Relaxed structures from a DFT study of these cases:
- a 2-atom Mo cluster on bare AlN(10-10)
- a single Mo adatom on bare AlN(10-10)
- a 3-atom Mo cluster on bare AlN(10-10)
- a 4-atom Mo cluster on bare AlN(10-10)
- a 5-atom Mo cluster on bare AlN(10-10)
- a 6-atom Mo cluster on bare AlN(10-10)

They can include metastable forms and reference structures, such as a clean host or a free molecule. Learned potentials proposed many of the starting structures, and made any amorphous part.

A slab (Al48Mo3N48, net moment 2 μB), relaxed in rev-vdW-DF2 with the first 48 atoms held:
99
Lattice="10.556 0 0 -4.6852 8.7729 0 0 0 27.4" pbc="T T F"
N 8.3 0.931 2
N 0.482 2.393 2
N 3.22 3.856 2
N 5.958 5.318 2
N -1.861 6.78 2
N 0.877 8.242 2
Al 1.306 0.851 2.201
Al 4.044 2.313 2.201
Al 6.782 3.775 2.201
Al -1.037 5.237 2.201
Al 1.701 6.699 2.201
Al 4.439 8.161 2.201
Al 6.656 0.716 2.763
N 3.024 0.928 2.84
Al -1.162 2.178 2.763
N 5.762 2.39 2.84
Al 1.576 3.64 2.763
N -2.057 3.853 2.84
Al 4.313 5.102 2.763
N 0.681 5.315 2.84
Al -3.505 6.564 2.763
N 3.419 6.777 2.84
Al -0.767 8.026 2.763
N -4.399 8.239 2.84
N 6.92 0.221 4.64
N -0.898 1.683 4.64
N 1.84 3.146 4.64
N 4.577 4.608 4.64
N -3.241 6.07 4.64
N -0.503 7.532 4.64
Al -0.01 0.019 4.68
Al 2.728 1.482 4.68
Al 5.466 2.944 4.68
Al -2.352 4.406 4.68
Al 0.386 5.868 4.68
Al 3.124 7.33 4.68
Al 5.277 0.003 5.512
N 1.644 0.218 5.535
Al 8.015 1.465 5.512
N 4.381 1.681 5.535
Al 0.197 2.927 5.512
N 7.119 3.143 5.535
Al 2.935 4.389 5.512
N -0.699 4.605 5.535
Al 5.672 5.852 5.512
N 2.039 6.067 5.535
Al -2.146 7.314 5.512
N 4.776 7.529 5.535
Al 1.377 0.746 7.343
N 8.28 0.949 7.314
N 0.479 2.42 7.314
Al 6.832 3.652 7.35
N 3.205 3.878 7.346
Al -0.963 5.126 7.35
N 5.94 5.327 7.331
N -1.859 6.8 7.331
Al 4.486 8.044 7.343
N 0.867 8.267 7.346
Al 4.109 2.196 7.381
Al 1.762 6.58 7.381
Al 6.648 0.754 8.23
Al -1.181 2.214 8.174
Al 1.548 3.668 8.23
N -2.076 3.888 8.218
Al 4.296 5.131 8.223
Al -3.513 6.579 8.176
Al -0.781 8.056 8.223
N -4.397 8.235 8.179
N 3.002 0.95 8.273
N 5.756 2.429 8.284
N 0.652 5.341 8.283
N 3.413 6.807 8.273
N -0.874 1.638 9.906
Al -2.333 4.371 10.042
N -3.233 6.056 10.037
Al -4.678 8.76 9.97
N 6.918 0.21 10.056
N 1.85 3.141 10.056
N 4.607 4.601 10.091
N -0.514 7.504 10.091
Al 2.736 1.47 10.162
Al 5.514 2.912 10.185
Al 0.386 5.81 10.184
Al 3.129 7.317 10.162
Al 5.218 0.114 10.743
Al 2.875 4.501 10.743
Al 5.616 5.997 10.738
Al -2.236 7.441 10.738
N 1.579 0.221 10.947
Al 8.037 1.471 10.88
N 4.388 1.67 10.934
Al 0.18 2.913 10.879
N 2.043 6.055 10.935
N 4.81 7.583 10.947
N 7.185 3.151 10.992
N -0.742 4.555 10.993
Mo -0.552 1.037 12.519
Mo -1.751 3.281 12.655
Mo -1.186 2.231 14.435

A slab (Al48Mo4N48), relaxed in r2SCAN+rVV10 with the first 48 atoms held:
100
Lattice="10.556 0 0 -4.6852 8.7729 0 0 0 27.4" pbc="T T F"
N 8.3 0.931 2
N 0.482 2.393 2
N 3.22 3.856 2
N 5.958 5.318 2
N -1.861 6.78 2
N 0.877 8.242 2
Al 1.306 0.851 2.201
Al 4.044 2.313 2.201
Al 6.782 3.775 2.201
Al -1.037 5.237 2.201
Al 1.701 6.699 2.201
Al 4.439 8.161 2.201
Al 6.656 0.716 2.763
N 3.024 0.928 2.84
Al -1.162 2.178 2.763
N 5.762 2.39 2.84
Al 1.576 3.64 2.763
N -2.057 3.853 2.84
Al 4.313 5.102 2.763
N 0.681 5.315 2.84
Al -3.505 6.564 2.763
N 3.419 6.777 2.84
Al -0.767 8.026 2.763
N -4.399 8.239 2.84
N 6.92 0.221 4.64
N -0.898 1.683 4.64
N 1.84 3.146 4.64
N 4.577 4.608 4.64
N -3.241 6.07 4.64
N -0.503 7.532 4.64
Al -0.01 0.019 4.68
Al 2.728 1.482 4.68
Al 5.466 2.944 4.68
Al -2.352 4.406 4.68
Al 0.386 5.868 4.68
Al 3.124 7.33 4.68
Al 5.277 0.003 5.512
N 1.644 0.218 5.535
Al 8.015 1.465 5.512
N 4.381 1.681 5.535
Al 0.197 2.927 5.512
N 7.119 3.143 5.535
Al 2.935 4.389 5.512
N -0.699 4.605 5.535
Al 5.672 5.852 5.512
N 2.039 6.067 5.535
Al -2.146 7.314 5.512
N 4.776 7.529 5.535
Al 1.378 0.75 7.322
N 8.278 0.945 7.307
N 0.483 2.42 7.307
Al 6.825 3.662 7.324
N 3.208 3.88 7.349
Al -0.967 5.138 7.324
N 5.942 5.335 7.317
N -1.866 6.802 7.316
Al 4.483 8.046 7.322
Al 4.115 2.202 7.362
Al 1.753 6.579 7.362
N 0.862 8.266 7.35
N -2.069 3.875 8.147
N -4.408 8.253 8.141
Al 6.654 0.755 8.224
N 3.011 0.95 8.233
Al -1.179 2.21 8.154
Al 1.543 3.665 8.224
Al 4.318 5.133 8.225
Al -3.522 6.597 8.178
N 3.408 6.8 8.235
Al -0.796 8.039 8.227
N 5.766 2.429 8.263
N 0.646 5.334 8.263
Al 10.539 0.029 9.899
N -0.888 1.661 9.889
Al -2.349 4.404 9.902
N -3.23 6.054 9.962
N 6.933 0.213 10.063
Al 2.777 1.49 10.064
Al 5.519 2.913 10.142
N 1.841 3.132 10.06
N 4.626 4.597 10.072
Al 0.381 5.809 10.143
Al 3.091 7.292 10.067
N -0.527 7.488 10.077
Al 5.213 0.092 10.699
Al 2.896 4.493 10.699
N 1.608 0.217 10.763
N 4.803 7.544 10.768
Al 8.093 1.454 10.913
N 4.404 1.658 10.885
Al 0.169 2.85 10.914
N 7.23 3.151 10.907
N -0.762 4.513 10.903
Al 5.716 5.896 10.907
N 2.044 6.035 10.886
Al -2.218 7.314 10.914
Mo -1.952 3.681 12.481
Mo 1.177 0.079 12.747
Mo 5.146 7.819 12.751
Mo 9.547 1.868 13.157

A slab (Al48Mo4N48, net moment 2 μB), relaxed in r2SCAN+rVV10 with the first 48 atoms held:
100
Lattice="10.556 0 0 -4.6852 8.7729 0 0 0 27.4" pbc="T T F"
N 8.3 0.931 2
N 0.482 2.393 2
N 3.22 3.856 2
N 5.958 5.318 2
N -1.861 6.78 2
N 0.877 8.242 2
Al 1.306 0.851 2.201
Al 4.044 2.313 2.201
Al 6.782 3.775 2.201
Al -1.037 5.237 2.201
Al 1.701 6.699 2.201
Al 4.439 8.161 2.201
Al 6.656 0.716 2.763
N 3.024 0.928 2.84
Al -1.162 2.178 2.763
N 5.762 2.39 2.84
Al 1.576 3.64 2.763
N -2.057 3.853 2.84
Al 4.313 5.102 2.763
N 0.681 5.315 2.84
Al -3.505 6.564 2.763
N 3.419 6.777 2.84
Al -0.767 8.026 2.763
N -4.399 8.239 2.84
N 6.92 0.221 4.64
N -0.898 1.683 4.64
N 1.84 3.146 4.64
N 4.577 4.608 4.64
N -3.241 6.07 4.64
N -0.503 7.532 4.64
Al -0.01 0.019 4.68
Al 2.728 1.482 4.68
Al 5.466 2.944 4.68
Al -2.352 4.406 4.68
Al 0.386 5.868 4.68
Al 3.124 7.33 4.68
Al 5.277 0.003 5.512
N 1.644 0.218 5.535
Al 8.015 1.465 5.512
N 4.381 1.681 5.535
Al 0.197 2.927 5.512
N 7.119 3.143 5.535
Al 2.935 4.389 5.512
N -0.699 4.605 5.535
Al 5.672 5.852 5.512
N 2.039 6.067 5.535
Al -2.146 7.314 5.512
N 4.776 7.529 5.535
Al 1.378 0.749 7.324
N 8.282 0.947 7.317
N 0.481 2.417 7.316
Al 6.824 3.661 7.323
Al -0.967 5.138 7.324
N 5.937 5.333 7.309
N -1.861 6.805 7.308
Al 4.483 8.045 7.324
Al 4.096 2.193 7.361
N 3.21 3.882 7.353
Al 1.771 6.588 7.36
N 0.861 8.265 7.352
N 8.49 3.867 8.149
N -4.411 8.261 8.143
Al 6.653 0.746 8.22
Al -1.178 2.213 8.16
N 5.75 2.413 8.232
Al 1.552 3.658 8.224
Al 4.316 5.147 8.231
N 0.669 5.337 8.231
Al -3.52 6.595 8.165
Al -0.806 8.049 8.23
N 2.991 0.951 8.259
N 3.418 6.817 8.259
Al 0.003 0.001 9.904
N -0.884 1.663 9.946
Al -2.358 4.413 9.914
N -3.229 6.052 9.905
N 6.965 0.214 10.082
Al 2.727 1.42 10.142
Al 5.434 2.909 10.067
N 1.825 3.105 10.08
N 4.603 4.609 10.072
Al 0.433 5.874 10.063
Al 3.176 7.296 10.14
N -0.515 7.512 10.068
Al 5.226 0.102 10.698
Al 2.881 4.486 10.7
Al 8.05 1.54 10.833
N 7.138 3.141 10.789
N -0.712 4.582 10.768
N 1.583 0.144 10.889
N 4.389 1.651 10.884
Al 0.127 2.931 10.865
N 2.058 6.045 10.885
N 4.871 7.537 10.89
Al 5.765 5.858 10.954
Al -2.195 7.242 10.956
Mo 6.221 8.098 12.51
Mo 7.352 3.828 12.748
Mo -1.254 4.677 12.758
Mo -3.396 6.421 13.405

A slab (Al48Mo4N48, net moment 2 μB), relaxed in r2SCAN+rVV10 with the first 48 atoms held:
100
Lattice="10.556 0 0 -4.6852 8.7729 0 0 0 27.4" pbc="T T F"
N 8.3 0.931 2
N 0.482 2.393 2
N 3.22 3.856 2
N 5.958 5.318 2
N -1.861 6.78 2
N 0.877 8.242 2
Al 1.306 0.851 2.201
Al 4.044 2.313 2.201
Al 6.782 3.775 2.201
Al -1.037 5.237 2.201
Al 1.701 6.699 2.201
Al 4.439 8.161 2.201
Al 6.656 0.716 2.763
N 3.024 0.928 2.84
Al -1.162 2.178 2.763
N 5.762 2.39 2.84
Al 1.576 3.64 2.763
N -2.057 3.853 2.84
Al 4.313 5.102 2.763
N 0.681 5.315 2.84
Al -3.505 6.564 2.763
N 3.419 6.777 2.84
Al -0.767 8.026 2.763
N -4.399 8.239 2.84
N 6.92 0.221 4.64
N -0.898 1.683 4.64
N 1.84 3.146 4.64
N 4.577 4.608 4.64
N -3.241 6.07 4.64
N -0.503 7.532 4.64
Al -0.01 0.019 4.68
Al 2.728 1.482 4.68
Al 5.466 2.944 4.68
Al -2.352 4.406 4.68
Al 0.386 5.868 4.68
Al 3.124 7.33 4.68
Al 5.277 0.003 5.512
N 1.644 0.218 5.535
Al 8.015 1.465 5.512
N 4.381 1.681 5.535
Al 0.197 2.927 5.512
N 7.119 3.143 5.535
Al 2.935 4.389 5.512
N -0.699 4.605 5.535
Al 5.672 5.852 5.512
N 2.039 6.067 5.535
Al -2.146 7.314 5.512
N 4.776 7.529 5.535
Al 1.348 0.735 7.323
Al 4.117 2.213 7.322
N 0.459 2.407 7.307
N 3.221 3.882 7.307
Al -0.994 5.124 7.322
Al 1.771 6.6 7.323
N -1.878 6.796 7.316
N 0.873 8.265 7.317
N 8.287 0.955 7.352
Al 6.855 3.667 7.361
N 5.944 5.343 7.355
Al 4.489 8.039 7.363
N 3.016 0.945 8.138
N 0.669 5.338 8.146
Al 6.629 0.732 8.225
Al -1.163 2.219 8.228
N 5.754 2.416 8.228
Al 1.559 3.67 8.154
Al 4.278 5.124 8.231
Al -3.501 6.597 8.231
Al -0.788 8.062 8.17
N 6.142 8.26 8.231
N -2.051 3.895 8.266
N 3.38 6.794 8.269
Al 2.726 1.49 9.902
N 1.85 3.125 9.886
Al 0.383 5.867 9.894
N -0.498 7.514 9.955
N 6.901 0.171 10.081
N -0.885 1.676 10.064
Al 5.52 2.95 10.061
Al -2.299 4.378 10.144
N 4.568 4.59 10.074
N -3.188 6.066 10.085
Al 3.119 7.264 10.148
Al 5.827 8.754 10.064
Al 7.953 1.555 10.7
Al 5.634 5.952 10.703
N 1.654 0.248 10.758
N 4.371 1.67 10.753
Al 5.197 0.016 10.872
Al 0.293 2.894 10.934
N 7.146 3.122 10.885
Al 2.891 4.292 10.935
N -0.582 4.605 10.91
N 1.965 5.97 10.924
Al -2.113 7.396 10.916
N 4.78 7.494 10.888
Mo 0.741 5.164 12.448
Mo 1.984 0.628 12.769
Mo 3.828 1.663 12.751
Mo 1.686 3.351 13.254

A slab (Al48Mo4N48), relaxed in r2SCAN+rVV10 with the first 48 atoms held:
100
Lattice="10.556 0 0 -4.6852 8.7729 0 0 0 27.4" pbc="T T F"
N 8.3 0.931 2
N 0.482 2.393 2
N 3.22 3.856 2
N 5.958 5.318 2
N -1.861 6.78 2
N 0.877 8.242 2
Al 1.306 0.851 2.201
Al 4.044 2.313 2.201
Al 6.782 3.775 2.201
Al -1.037 5.237 2.201
Al 1.701 6.699 2.201
Al 4.439 8.161 2.201
Al 6.656 0.716 2.763
N 3.024 0.928 2.84
Al -1.162 2.178 2.763
N 5.762 2.39 2.84
Al 1.576 3.64 2.763
N -2.057 3.853 2.84
Al 4.313 5.102 2.763
N 0.681 5.315 2.84
Al -3.505 6.564 2.763
N 3.419 6.777 2.84
Al -0.767 8.026 2.763
N -4.399 8.239 2.84
N 6.92 0.221 4.64
N -0.898 1.683 4.64
N 1.84 3.146 4.64
N 4.577 4.608 4.64
N -3.241 6.07 4.64
N -0.503 7.532 4.64
Al -0.01 0.019 4.68
Al 2.728 1.482 4.68
Al 5.466 2.944 4.68
Al -2.352 4.406 4.68
Al 0.386 5.868 4.68
Al 3.124 7.33 4.68
Al 5.277 0.003 5.512
N 1.644 0.218 5.535
Al 8.015 1.465 5.512
N 4.381 1.681 5.535
Al 0.197 2.927 5.512
N 7.119 3.143 5.535
Al 2.935 4.389 5.512
N -0.699 4.605 5.535
Al 5.672 5.852 5.512
N 2.039 6.067 5.535
Al -2.146 7.314 5.512
N 4.776 7.529 5.535
Al 1.373 0.737 7.346
N 8.285 0.941 7.322
N 0.482 2.411 7.322
Al 6.833 3.661 7.332
N 3.21 3.878 7.331
Al -0.97 5.131 7.332
N 5.942 5.337 7.303
N -1.867 6.803 7.303
Al 4.496 8.043 7.346
N 0.864 8.262 7.331
Al 4.108 2.198 7.36
Al 1.761 6.582 7.36
Al 6.638 0.746 8.191
N 3.004 0.955 8.24
Al -1.167 2.187 8.164
N 5.76 2.418 8.243
Al 1.56 3.672 8.192
N -2.053 3.846 8.17
Al 4.307 5.141 8.198
N 0.659 5.331 8.243
Al -3.531 6.614 8.153
N 3.408 6.809 8.241
Al -0.796 8.052 8.199
N -4.423 8.282 8.226
N -3.223 6.039 9.878
N -0.89 1.666 10.023
Al -2.34 4.384 9.952
N 4.583 4.586 10.007
N -0.488 7.515 10.008
N 6.943 0.216 10.052
Al 2.748 1.439 10.111
Al 5.474 2.93 10.123
N 1.832 3.124 10.052
Al 0.393 5.852 10.123
Al 3.147 7.29 10.112
Al -4.671 8.748 10.093
Al 5.208 0.11 10.676
Al 7.955 1.613 10.685
Al 0.11 3.056 10.687
Al 2.884 4.506 10.676
Al 5.703 5.861 10.81
Al -2.17 7.295 10.813
N 1.66 0.184 10.908
N 4.393 1.664 10.881
N 7.152 3.194 10.908
N -0.758 4.603 10.907
N 2.046 6.048 10.881
N 4.795 7.496 10.913
Mo 7.707 5.328 12.563
Mo 5.518 7.19 13.035
Mo -3.184 8.183 13.032
Mo 7.348 5.944 14.534

A slab (Al48Mo4N48), relaxed in r2SCAN+rVV10 with the first 48 atoms held:
100
Lattice="10.556 0 0 -4.6852 8.7729 0 0 0 27.4" pbc="T T F"
N 8.3 0.931 2
N 0.482 2.393 2
N 3.22 3.856 2
N 5.958 5.318 2
N -1.861 6.78 2
N 0.877 8.242 2
Al 1.306 0.851 2.201
Al 4.044 2.313 2.201
Al 6.782 3.775 2.201
Al -1.037 5.237 2.201
Al 1.701 6.699 2.201
Al 4.439 8.161 2.201
Al 6.656 0.716 2.763
N 3.024 0.928 2.84
Al -1.162 2.178 2.763
N 5.762 2.39 2.84
Al 1.576 3.64 2.763
N -2.057 3.853 2.84
Al 4.313 5.102 2.763
N 0.681 5.315 2.84
Al -3.505 6.564 2.763
N 3.419 6.777 2.84
Al -0.767 8.026 2.763
N -4.399 8.239 2.84
N 6.92 0.221 4.64
N -0.898 1.683 4.64
N 1.84 3.146 4.64
N 4.577 4.608 4.64
N -3.241 6.07 4.64
N -0.503 7.532 4.64
Al -0.01 0.019 4.68
Al 2.728 1.482 4.68
Al 5.466 2.944 4.68
Al -2.352 4.406 4.68
Al 0.386 5.868 4.68
Al 3.124 7.33 4.68
Al 5.277 0.003 5.512
N 1.644 0.218 5.535
Al 8.015 1.465 5.512
N 4.381 1.681 5.535
Al 0.197 2.927 5.512
N 7.119 3.143 5.535
Al 2.935 4.389 5.512
N -0.699 4.605 5.535
Al 5.672 5.852 5.512
N 2.039 6.067 5.535
Al -2.146 7.314 5.512
N 4.776 7.529 5.535
Al 1.373 0.74 7.341
N 8.285 0.947 7.323
N 0.477 2.415 7.324
Al 6.841 3.664 7.345
N 3.214 3.876 7.327
Al -0.978 5.126 7.345
N 5.942 5.332 7.297
N -1.864 6.8 7.297
Al 4.493 8.045 7.341
N 0.863 8.259 7.328
Al 4.107 2.195 7.36
Al 1.765 6.581 7.359
Al -3.533 6.615 8.143
Al 6.64 0.735 8.188
N 3.001 0.954 8.243
Al -1.172 2.195 8.168
N 5.764 2.411 8.244
Al 1.569 3.664 8.187
N -2.058 3.854 8.232
Al 4.309 5.146 8.192
N 0.663 5.324 8.242
N 3.409 6.811 8.243
Al -0.801 8.054 8.191
N -4.423 8.284 8.198
N -3.232 6.056 9.857
N 6.945 0.203 10.047
N -0.891 1.668 10.021
N 1.842 3.114 10.046
Al -2.362 4.423 10.047
N 4.58 4.581 9.993
N -0.482 7.514 9.996
Al 2.726 1.406 10.139
Al 5.44 2.912 10.097
Al 0.429 5.87 10.094
Al 3.19 7.29 10.14
Al -4.664 8.731 10.055
Al 5.211 0.103 10.672
Al 7.963 1.574 10.681
Al 0.136 3.031 10.675
Al 2.89 4.501 10.67
Al 5.701 5.855 10.835
Al -2.168 7.299 10.821
N 1.625 0.152 10.921
N 4.385 1.651 10.882
N -0.693 4.606 10.947
N 2.062 6.047 10.881
N 4.843 7.505 10.92
N 7.114 3.14 10.952
Mo 6.987 4.448 12.77
Mo -1.718 5.429 12.77
Mo -3.911 7.362 12.783
Mo -3.416 6.642 14.656

A slab (Al48Mo4N48, net moment 2 μB), relaxed in PBEsol with the first 48 atoms held:
100
Lattice="10.556 0 0 -4.6852 8.7729 0 0 0 27.4" pbc="T T F"
N 8.3 0.931 2
N 0.482 2.393 2
N 3.22 3.856 2
N 5.958 5.318 2
N -1.861 6.78 2
N 0.877 8.242 2
Al 1.306 0.851 2.201
Al 4.044 2.313 2.201
Al 6.782 3.775 2.201
Al -1.037 5.237 2.201
Al 1.701 6.699 2.201
Al 4.439 8.161 2.201
Al 6.656 0.716 2.763
N 3.024 0.928 2.84
Al -1.162 2.178 2.763
N 5.762 2.39 2.84
Al 1.576 3.64 2.763
N -2.057 3.853 2.84
Al 4.313 5.102 2.763
N 0.681 5.315 2.84
Al -3.505 6.564 2.763
N 3.419 6.777 2.84
Al -0.767 8.026 2.763
N -4.399 8.239 2.84
N 6.92 0.221 4.64
N -0.898 1.683 4.64
N 1.84 3.146 4.64
N 4.577 4.608 4.64
N -3.241 6.07 4.64
N -0.503 7.532 4.64
Al -0.01 0.019 4.68
Al 2.728 1.482 4.68
Al 5.466 2.944 4.68
Al -2.352 4.406 4.68
Al 0.386 5.868 4.68
Al 3.124 7.33 4.68
Al 5.277 0.003 5.512
N 1.644 0.218 5.535
Al 8.015 1.465 5.512
N 4.381 1.681 5.535
Al 0.197 2.927 5.512
N 7.119 3.143 5.535
Al 2.935 4.389 5.512
N -0.699 4.605 5.535
Al 5.672 5.852 5.512
N 2.039 6.067 5.535
Al -2.146 7.314 5.512
N 4.776 7.529 5.535
Al 1.347 0.733 7.328
Al 4.118 2.213 7.328
N 0.456 2.407 7.309
N 3.223 3.885 7.309
Al -0.994 5.124 7.33
Al 1.772 6.601 7.329
N -1.88 6.796 7.321
N 0.874 8.267 7.321
N 8.286 0.957 7.36
Al 6.856 3.665 7.37
N 5.944 5.344 7.362
Al 4.489 8.038 7.37
N 3.016 0.943 8.145
Al 6.629 0.728 8.243
Al -1.162 2.219 8.243
N 5.752 2.415 8.244
Al 1.558 3.672 8.154
Al 4.278 5.124 8.245
N 0.668 5.34 8.158
Al -3.499 6.594 8.245
Al -0.785 8.059 8.178
N 6.141 8.26 8.243
N -2.052 3.898 8.284
N 3.379 6.797 8.284
Al 2.723 1.491 9.909
N 1.85 3.129 9.884
Al 0.39 5.858 9.92
N -0.495 7.513 9.966
N 6.892 0.17 10.106
N -0.88 1.679 10.085
Al 5.523 2.951 10.078
N 4.568 4.589 10.088
N -3.181 6.067 10.11
Al 5.823 8.749 10.076
Al -2.29 4.373 10.168
Al 3.118 7.259 10.167
Al 7.953 1.556 10.719
Al 5.633 5.952 10.719
N 1.651 0.246 10.778
N 4.359 1.682 10.783
Al 5.185 0.012 10.912
N 7.143 3.127 10.921
Al -2.105 7.404 10.924
N 4.777 7.499 10.921
Al 0.316 2.888 10.957
Al 2.895 4.273 10.96
N -0.58 4.601 10.954
N 1.974 5.969 10.956
Mo 0.778 5.13 12.465
Mo 1.973 0.692 12.766
Mo 3.788 1.694 12.759
Mo 1.686 3.391 13.271

A slab (Al48Mo4N48, net moment 1 μB), relaxed in rev-vdW-DF2 with the first 48 atoms held:
100
Lattice="10.556 0 0 -4.6852 8.7729 0 0 0 27.4" pbc="T T F"
N 8.3 0.931 2
N 0.482 2.393 2
N 3.22 3.856 2
N 5.958 5.318 2
N -1.861 6.78 2
N 0.877 8.242 2
Al 1.306 0.851 2.201
Al 4.044 2.313 2.201
Al 6.782 3.775 2.201
Al -1.037 5.237 2.201
Al 1.701 6.699 2.201
Al 4.439 8.161 2.201
Al 6.656 0.716 2.763
N 3.024 0.928 2.84
Al -1.162 2.178 2.763
N 5.762 2.39 2.84
Al 1.576 3.64 2.763
N -2.057 3.853 2.84
Al 4.313 5.102 2.763
N 0.681 5.315 2.84
Al -3.505 6.564 2.763
N 3.419 6.777 2.84
Al -0.767 8.026 2.763
N -4.399 8.239 2.84
N 6.92 0.221 4.64
N -0.898 1.683 4.64
N 1.84 3.146 4.64
N 4.577 4.608 4.64
N -3.241 6.07 4.64
N -0.503 7.532 4.64
Al -0.01 0.019 4.68
Al 2.728 1.482 4.68
Al 5.466 2.944 4.68
Al -2.352 4.406 4.68
Al 0.386 5.868 4.68
Al 3.124 7.33 4.68
Al 5.277 0.003 5.512
N 1.644 0.218 5.535
Al 8.015 1.465 5.512
N 4.381 1.681 5.535
Al 0.197 2.927 5.512
N 7.119 3.143 5.535
Al 2.935 4.389 5.512
N -0.699 4.605 5.535
Al 5.672 5.852 5.512
N 2.039 6.067 5.535
Al -2.146 7.314 5.512
N 4.776 7.529 5.535
Al 1.349 0.732 7.334
Al 4.118 2.211 7.334
N 0.457 2.407 7.317
N 3.222 3.884 7.317
Al -0.993 5.122 7.337
Al 1.772 6.599 7.337
N -1.879 6.797 7.327
N 0.873 8.267 7.327
N 8.286 0.957 7.363
Al 6.854 3.664 7.376
N 5.944 5.344 7.363
Al 4.49 8.039 7.376
N 3.016 0.942 8.162
Al 1.559 3.671 8.171
N 0.668 5.339 8.172
Al -0.783 8.055 8.198
Al 6.63 0.727 8.253
Al -1.163 2.217 8.251
N 5.75 2.414 8.258
N -2.054 3.895 8.293
Al 4.281 5.125 8.252
Al -3.5 6.593 8.253
N 3.382 6.798 8.293
N -4.412 8.262 8.258
Al 2.725 1.488 9.928
N 1.85 3.127 9.912
Al 0.391 5.856 9.943
N -0.493 7.513 9.991
N 6.897 0.174 10.116
N -0.879 1.677 10.101
Al 5.518 2.946 10.099
N 4.571 4.588 10.1
N -3.189 6.064 10.116
Al 5.83 8.75 10.1
Al -2.296 4.375 10.184
Al 3.118 7.266 10.184
N 1.664 0.242 10.81
Al 7.956 1.551 10.754
N 4.353 1.675 10.809
Al 5.634 5.948 10.754
N 7.141 3.123 10.941
N 4.78 7.5 10.941
Al 5.2 0 10.956
Al 0.294 2.908 10.963
Al 2.897 4.299 10.965
N -0.588 4.605 10.961
N 1.975 5.976 10.962
Al -2.102 7.379 10.954
Mo 0.786 5.117 12.541
Mo 2.011 0.603 12.813
Mo 3.867 1.59 12.811
Mo 1.718 3.382 13.273

A slab (Al48Mo4N48), relaxed in PBEsol with the first 48 atoms held:
100
Lattice="10.556 0 0 -4.6852 8.7729 0 0 0 27.4" pbc="T T F"
N 8.3 0.931 2
N 0.482 2.393 2
N 3.22 3.856 2
N 5.958 5.318 2
N -1.861 6.78 2
N 0.877 8.242 2
Al 1.306 0.851 2.201
Al 4.044 2.313 2.201
Al 6.782 3.775 2.201
Al -1.037 5.237 2.201
Al 1.701 6.699 2.201
Al 4.439 8.161 2.201
Al 6.656 0.716 2.763
N 3.024 0.928 2.84
Al -1.162 2.178 2.763
N 5.762 2.39 2.84
Al 1.576 3.64 2.763
N -2.057 3.853 2.84
Al 4.313 5.102 2.763
N 0.681 5.315 2.84
Al -3.505 6.564 2.763
N 3.419 6.777 2.84
Al -0.767 8.026 2.763
N -4.399 8.239 2.84
N 6.92 0.221 4.64
N -0.898 1.683 4.64
N 1.84 3.146 4.64
N 4.577 4.608 4.64
N -3.241 6.07 4.64
N -0.503 7.532 4.64
Al -0.01 0.019 4.68
Al 2.728 1.482 4.68
Al 5.466 2.944 4.68
Al -2.352 4.406 4.68
Al 0.386 5.868 4.68
Al 3.124 7.33 4.68
Al 5.277 0.003 5.512
N 1.644 0.218 5.535
Al 8.015 1.465 5.512
N 4.381 1.681 5.535
Al 0.197 2.927 5.512
N 7.119 3.143 5.535
Al 2.935 4.389 5.512
N -0.699 4.605 5.535
Al 5.672 5.852 5.512
N 2.039 6.067 5.535
Al -2.146 7.314 5.512
N 4.776 7.529 5.535
N 8.284 0.942 7.325
N 0.483 2.412 7.325
Al 6.833 3.66 7.339
N 3.209 3.878 7.336
Al -0.97 5.13 7.339
N 5.94 5.338 7.308
N -1.868 6.805 7.308
N 0.865 8.263 7.336
Al 1.373 0.737 7.351
Al 4.11 2.196 7.367
Al 1.761 6.58 7.367
Al 4.496 8.043 7.351
Al 6.641 0.745 8.206
Al -1.165 2.183 8.175
Al 1.559 3.668 8.206
N -2.053 3.845 8.181
Al 4.306 5.139 8.208
Al -3.533 6.617 8.159
Al -0.794 8.052 8.209
N -4.425 8.287 8.241
N 3.002 0.957 8.256
N 5.761 2.42 8.261
N 0.657 5.332 8.26
N 3.408 6.811 8.256
N -3.226 6.042 9.888
N -0.889 1.666 10.031
Al -2.339 4.382 9.967
N 4.58 4.582 10.017
N -0.483 7.515 10.018
N 6.948 0.218 10.069
Al 2.751 1.437 10.129
Al 5.48 2.927 10.143
N 1.827 3.12 10.069
Al 0.392 5.847 10.142
Al 3.148 7.287 10.129
Al -4.67 8.746 10.113
Al 5.21 0.113 10.69
Al 7.96 1.616 10.718
Al 0.103 3.056 10.718
Al 2.881 4.506 10.69
Al 5.702 5.85 10.825
Al -2.162 7.287 10.827
N 1.662 0.182 10.942
N 4.392 1.67 10.916
N 2.042 6.052 10.916
N 4.796 7.493 10.942
N 7.152 3.207 10.955
N -0.769 4.612 10.953
Mo 7.702 5.335 12.538
Mo 5.527 7.208 13.021
Mo -3.197 8.186 13.022
Mo 7.363 5.966 14.486
